Relaxed crystal structures

Mn3SiO4F2 (Pnma), relaxed in r2SCAN+U:
{"group": "Pnma", "cell": {"a": 10.789, "b": 9.195, "c": 4.87}, "sites": [["Mn", "4c", 0.088, 0.25, 0.0062], ["Mn", "8d", 0.1375, 0.5695, 0.486], ["Si", "4c", 0.2787, 0.25, 0.4218], ["O", "4c", 0.2767, 0.25, 0.754], ["O", "4c", 0.4178, 0.25, 0.2849], ["O", "8d", 0.2091, 0.1096, 0.2794], ["F", "8d", 0.0323, 0.0831, 0.7326]]}

Mn5Si3O12 (I41/a), relaxed in r2SCAN+U:
{"group": "I4_1/a", "origin": 2, "cell": {"a": 11.811, "c": 11.895}, "sites": [["Mn", "8c", 0, 0, 0], ["Mn", "8d", 0, 0, 0.5], ["Mn", "8e", 0, 0.25, 0.3722], ["Mn", "16f", 0.126, 0.0019, 0.7512], ["Si", "4a", 0, 0.25, 0.125], ["Si", "4b", 0, 0.25, 0.625], ["Si", "16f", 0.1244, 0.4956, 0.7598], ["O", "16f", 0.035, 0.0495, 0.33], ["O", "16f", 0.0362, 0.4421, 0.8535], ["O", "16f", 0.0466, 0.153, 0.0385], ["O", "16f", 0.0532, 0.3426, 0.5354], ["O", "16f", 0.1485, 0.0409, 0.5444], ["O", "16f", 0.1677, 0.4676, 0.0624]]}

Mn21O40 (P1), relaxed in r2SCAN+U:
{"group": "P1", "cell": {"a": 5.731, "b": 5.751, "c": 20.797, "alpha": 97.43, "beta": 97.42, "gamma": 90.47}, "sites": [["Mn", "1a", 0, 0, 0], ["Mn", "1a", 0.0004, 0.0182, 0.5027], ["Mn", "1a", 0.0001, 0.4998, 0], ["Mn", "1a", 0.1129, 0.6099, 0.7044], ["Mn", "1a", 0.18, 0.7183, 0.3936], ["Mn", "1a", 0.1858, 0.1984, 0.3975], ["Mn", "1a", 0.2036, 0.2035, 0.9017], ["Mn", "1a", 0.2965, 0.7964, 0.0982], ["Mn", "1a", 0.3883, 0.3875, 0.2943], ["Mn", "1a", 0.4074, 0.9071, 0.8036], ["Mn", "1a", 0.4076, 0.4074, 0.8036], ["Mn", "1a", 0.4838, 0.0152, 0.5063], ["Mn", "1a", 0.5919, 0.5926, 0.1962], ["Mn", "1a", 0.5939, 0.0918, 0.1968], ["Mn", "1a", 0.6128, 0.6114, 0.7061], ["Mn", "1a", 0.7034, 0.2035, 0.9018], ["Mn", "1a", 0.7146, 0.4874, 0.4513], ["Mn", "1a", 0.7966, 0.7959, 0.0982], ["Mn", "1a", 0.8105, 0.3094, 0.6087], ["Mn", "1a", 0.8124, 0.8173, 0.6081], ["Mn", "1a", 0.8918, 0.393, 0.2937], ["O", "1a", 0.0267, 0.0611, 0.5972], ["O", "1a", 0.0349, 0.5661, 0.6119], ["O", "1a", 0.0429, 0.5744, 0.0929], ["O", "1a", 0.0453, 0.0128, 0.093], ["O", "1a", 0.1373, 0.1768, 0.3037], ["O", "1a", 0.1456, 0.6055, 0.2969], ["O", "1a", 0.186, 0.6532, 0.7979], ["O", "1a", 0.1905, 0.1584, 0.8088], ["O", "1a", 0.2171, 0.2486, 0.9947], ["O", "1a", 0.2222, 0.7538, 0.0053], ["O", "1a", 0.2313, 0.7962, 0.4954], ["O", "1a", 0.2348, 0.236, 0.4922], ["O", "1a", 0.3652, 0.394, 0.7108], ["O", "1a", 0.3674, 0.8325, 0.7108], ["O", "1a", 0.371, 0.8383, 0.1912], ["O", "1a", 0.3756, 0.3415, 0.2018], ["O", "1a", 0.3943, 0.9611, 0.3976], ["O", "1a", 0.4191, 0.4305, 0.3886], ["O", "1a", 0.4495, 0.9819, 0.8965], ["O", "1a", 0.4523, 0.4202, 0.8966], ["O", "1a", 0.5474, 0.5789, 0.1035], ["O", "1a", 0.5508, 0.0176, 0.1037], ["O", "1a", 0.5964, 0.5656, 0.6134], ["O", "1a", 0.6018, 0.0613, 0.6088], ["O", "1a", 0.6254, 0.6565, 0.7988], ["O", "1a", 0.6298, 0.1611, 0.8091], ["O", "1a", 0.6373, 0.6063, 0.2891], ["O", "1a", 0.6382, 0.1675, 0.2894], ["O", "1a", 0.7489, 0.2442, 0.5132], ["O", "1a", 0.7518, 0.7935, 0.5116], ["O", "1a", 0.7782, 0.2461, 0.9948], ["O", "1a", 0.783, 0.751, 0.0054], ["O", "1a", 0.81, 0.8398, 0.1912], ["O", "1a", 0.816, 0.3458, 0.2018], ["O", "1a", 0.8608, 0.3891, 0.7007], ["O", "1a", 0.864, 0.8277, 0.7], ["O", "1a", 0.948, 0.9903, 0.4111], ["O", "1a", 0.9547, 0.9867, 0.9072], ["O", "1a", 0.9574, 0.4253, 0.9072], ["O", "1a", 0.9599, 0.4554, 0.3896]]}

Mn2O3 (Pbca), relaxed in r2SCAN+U:
{"group": "Pbca", "cell": {"a": 9.476, "b": 9.482, "c": 9.443}, "sites": [["Mn", "4a", 0, 0, 0], ["Mn", "4b", 0, 0, 0.5], ["Mn", "8c", 0.0091, 0.2472, 0.2157], ["Mn", "8c", 0.2133, 0.0012, 0.7546], ["Mn", "8c", 0.243, 0.7145, 0.0075], ["O", "8c", 0.0781, 0.6261, 0.1491], ["O", "8c", 0.0859, 0.1281, 0.8592], ["O", "8c", 0.1207, 0.646, 0.4204], ["O", "8c", 0.1373, 0.1482, 0.5911], ["O", "8c", 0.1424, 0.5823, 0.8782], ["O", "8c", 0.1533, 0.0866, 0.1367]]}

Mn7SiO12 (I41/acd), relaxed in r2SCAN+U:
{"group": "I4_1/acd", "origin": 2, "cell": {"a": 9.469, "c": 18.76}, "sites": [["Mn", "8b", 0, 0.25, 0.125], ["Mn", "16c", 0, 0, 0], ["Mn", "16e", 0.0344, 0, 0.25], ["Mn", "16f", 0.2326, 0.4826, 0.125], ["Si", "8a", 0, 0.25, 0.375], ["O", "32g", 0.0791, 0.1351, 0.9249], ["O", "32g", 0.1049, 0.1022, 0.6953], ["O", "32g", 0.144, 0.0738, 0.057]]}

Mn5Si4O14 (P-1), relaxed in r2SCAN+U:
{"group": "P-1", "cell": {"a": 7.606, "b": 8.911, "c": 9.451, "alpha": 103.88, "beta": 99.88, "gamma": 104.56}, "sites": [["Mn", "2i", 0.1373, 0.0699, 0.2702], ["Mn", "2i", 0.2139, 0.7293, 0.2358], ["Mn", "2i", 0.2598, 0.3045, 0.6033], ["Mn", "2i", 0.2783, 0.1927, 0.9052], ["Mn", "2i", 0.3678, 0.4321, 0.2204], ["Si", "2i", 0.0737, 0.8095, 0.9267], ["Si", "2i", 0.2025, 0.923, 0.5643], ["Si", "2i", 0.271, 0.5618, 0.9139], ["Si", "2i", 0.404, 0.6789, 0.548], ["O", "2i", 0.0144, 0.1635, 0.4452], ["O", "2i", 0.1313, 0.6524, 0.8461], ["O", "2i", 0.1448, 0.9604, 0.8655], ["O", "2i", 0.1534, 0.2278, 0.1139], ["O", "2i", 0.1528, 0.8534, 0.1095], ["O", "2i", 0.2197, 0.9075, 0.3902], ["O", "2i", 0.2045, 0.3724, 0.8031], ["O", "2i", 0.2406, 0.5614, 0.0822], ["O", "2i", 0.2863, 0.1158, 0.6636], ["O", "2i", 0.3021, 0.6175, 0.3682], ["O", "2i", 0.3388, 0.8278, 0.6322], ["O", "2i", 0.3685, 0.258, 0.4312], ["O", "2i", 0.3647, 0.5305, 0.6216], ["O", "2i", 0.4902, 0.6518, 0.936]]}

Mn7Si3O14 (P21), relaxed in r2SCAN+U:
{"group": "P2_1", "cell": {"a": 10.505, "b": 4.86, "c": 11.161, "beta": 105.02}, "sites": [["Mn", "2a", 0.07, 0.0158, 0.1343], ["Mn", "2a", 0.0811, 0.4518, 0.4273], ["Mn", "2a", 0.1722, 0.4698, 0.6988], ["Mn", "2a", 0.2565, 0.4878, 0.991], ["Mn", "2a", 0.3299, 0.5, 0.2938], ["Mn", "2a", 0.4112, 0.5219, 0.5924], ["Mn", "2a", 0.4246, 0.9541, 0.8443], ["Si", "2a", 0.1134, 0.0528, 0.8435], ["Si", "2a", 0.2685, 0.0671, 0.4344], ["Si", "2a", 0.3834, 0.9121, 0.1399], ["O", "2a", 0.0229, 0.1827, 0.7128], ["O", "2a", 0.0591, 0.6516, 0.5617], ["O", "2a", 0.0727, 0.2026, 0.9598], ["O", "2a", 0.1109, 0.7224, 0.8514], ["O", "2a", 0.1636, 0.2159, 0.312], ["O", "2a", 0.2201, 0.2298, 0.5434], ["O", "2a", 0.2375, 0.7788, 0.1393], ["O", "2a", 0.2553, 0.2026, 0.8432], ["O", "2a", 0.2714, 0.7374, 0.4318], ["O", "2a", 0.3207, 0.6837, 0.7188], ["O", "2a", 0.3796, 0.2454, 0.1443], ["O", "2a", 0.4127, 0.2023, 0.4367], ["O", "2a", 0.417, 0.7789, 0.0177], ["O", "2a", 0.4823, 0.7613, 0.2601]]}
